Relaxed crystal structures

Ba2GdCl7 (P21/c), relaxed in r2SCAN+rVV10:
{"group": "P2_1/c", "cell": {"a": 6.763, "b": 15.57, "c": 10.531, "beta": 90.65}, "sites": [["Ba", "4e", 0.2361, 0.0616, 0.3249], ["Ba", "4e", 0.2369, 0.7209, 0.4486], ["Gd", "4e", 0.2825, 0.1266, 0.784], ["Cl", "4e", 0.0087, 0.242, 0.305], ["Cl", "4e", 0.0104, 0.1044, 0.5844], ["Cl", "4e", 0.2078, 0.5433, 0.2872], ["Cl", "4e", 0.2172, 0.143, 0.0361], ["Cl", "4e", 0.3582, 0.57, 0.6221], ["Cl", "4e", 0.4954, 0.6036, 0.9297], ["Cl", "4e", 0.4963, 0.727, 0.2013]]}

BaGd2Te4 (Pnma), relaxed in r2SCAN+rVV10:
{"group": "Pnma", "cell": {"a": 13.74, "b": 4.492, "c": 16.298}, "sites": [["Ba", "4c", 0.7604, 0.25, 0.6683], ["Gd", "4c", 0.4191, 0.25, 0.0969], ["Gd", "4c", 0.4384, 0.25, 0.6092], ["Te", "4c", 0.2057, 0.25, 0.1645], ["Te", "4c", 0.1292, 0.25, 0.4713], ["Te", "4c", 0.5258, 0.25, 0.7838], ["Te", "4c", 0.4099, 0.25, 0.4223]]}

BaGdThAs3 (P3m1), relaxed in r2SCAN+rVV10:
{"group": "P3m1", "cell": {"a": 4.33, "c": 10.896}, "sites": [["Ba", "1a", 0, 0, 0], ["As", "1b", "1/3", "2/3", 0.2059], ["Th", "1c", "2/3", "1/3", 0.3531], ["As", "1a", 0, 0, 0.507], ["Gd", "1b", "1/3", "2/3", 0.6729], ["As", "1c", "2/3", "1/3", 0.8074]]}

BaGdTh2As4 (R-3m), relaxed in r2SCAN+rVV10:
{"group": "R-3m", "cell": {"a": 4.295, "c": 43.019}, "sites": [["Ba", "3a", 0, 0, 0], ["Gd", "3b", 0, 0, 0.5], ["Th", "6c", 0, 0, 0.2449], ["As", "6c", 0, 0, 0.1284], ["As", "6c", 0, 0, 0.3838]]}

Ba4Gd4Th12As19 (R3m), relaxed in r2SCAN+rVV10:
{"group": "R3m", "cell": {"a": 8.541, "c": 53.288}, "sites": [["Ba", "3a", 0, 0, 0], ["Ba", "9b", 0.5, 0.5, 0.0001], ["Gd", "3a", 0, 0, 0.198], ["Gd", "9b", 0.4998, 0.5002, 0.1979], ["Th", "3a", 0, 0, 0.4046], ["Th", "9b", 0.4991, 0.5009, 0.4048], ["Th", "3a", 0, 0, 0.8022], ["Th", "9b", 0.5003, 0.4997, 0.8022], ["Th", "3a", 0, 0, 0.595], ["Th", "9b", 0.4999, 0.5001, 0.595], ["As", "3a", 0, 0, 0.7082], ["As", "9b", 0.4985, 0.5015, 0.7074], ["As", "9b", 0.4998, 0.5002, 0.1036], ["As", "3a", 0, 0, 0.5001], ["As", "9b", 0.5005, 0.4995, 0.5009], ["As", "3a", 0, 0, 0.8958], ["As", "9b", 0.5, 0.5, 0.8959], ["As", "3a", 0, 0, 0.2926], ["As", "9b", 0.4999, 0.5001, 0.2925]]}

Ba3Gd2Th5As10 (R-3m), relaxed in r2SCAN+rVV10:
{"group": "R-3m", "cell": {"a": 4.316, "c": 108.626}, "sites": [["Ba", "3a", 0, 0, 0], ["Ba", "6c", 0, 0, 0.7984], ["Gd", "6c", 0, 0, 0.3991], ["Th", "3b", 0, 0, 0.5], ["Th", "6c", 0, 0, 0.7016], ["Th", "6c", 0, 0, 0.0966], ["As", "6c", 0, 0, 0.3533], ["As", "6c", 0, 0, 0.0506], ["As", "6c", 0, 0, 0.7475], ["As", "6c", 0, 0, 0.4449], ["As", "6c", 0, 0, 0.1515]]}

BaGdTh2As4 (Imma), relaxed in r2SCAN+rVV10:
{"group": "Imma", "cell": {"a": 8.717, "b": 8.591, "c": 12.234}, "sites": [["Ba", "4a", 0, 0, 0], ["Th", "4b", 0, 0, 0.5], ["Th", "4c", 0.25, 0.25, 0.25], ["Gd", "4d", 0.25, 0.25, 0.75], ["As", "8h", 0, -0.0003, 0.2579], ["As", "8i", 0.2688, 0.25, 0.0013]]}

Ba3Gd2Th5As10 (P-3m1), relaxed in r2SCAN+rVV10:
{"group": "P-3m1", "cell": {"a": 4.308, "c": 36.273}, "sites": [["Ba", "1a", 0, 0, 0], ["As", "2d", "1/3", "2/3", 0.0598], ["Th", "2d", "2/3", "1/3", 0.1047], ["As", "2c", 0, 0, 0.1519], ["Gd", "2d", "1/3", "2/3", 0.1972], ["As", "2d", "2/3", "1/3", 0.2426], ["Th", "2c", 0, 0, 0.2899], ["As", "2d", "1/3", "2/3", 0.3346], ["Ba", "2d", "2/3", "1/3", 0.3951], ["As", "2d", "1/3", "2/3", 0.4544], ["Th", "1b", 0, 0, 0.5]]}
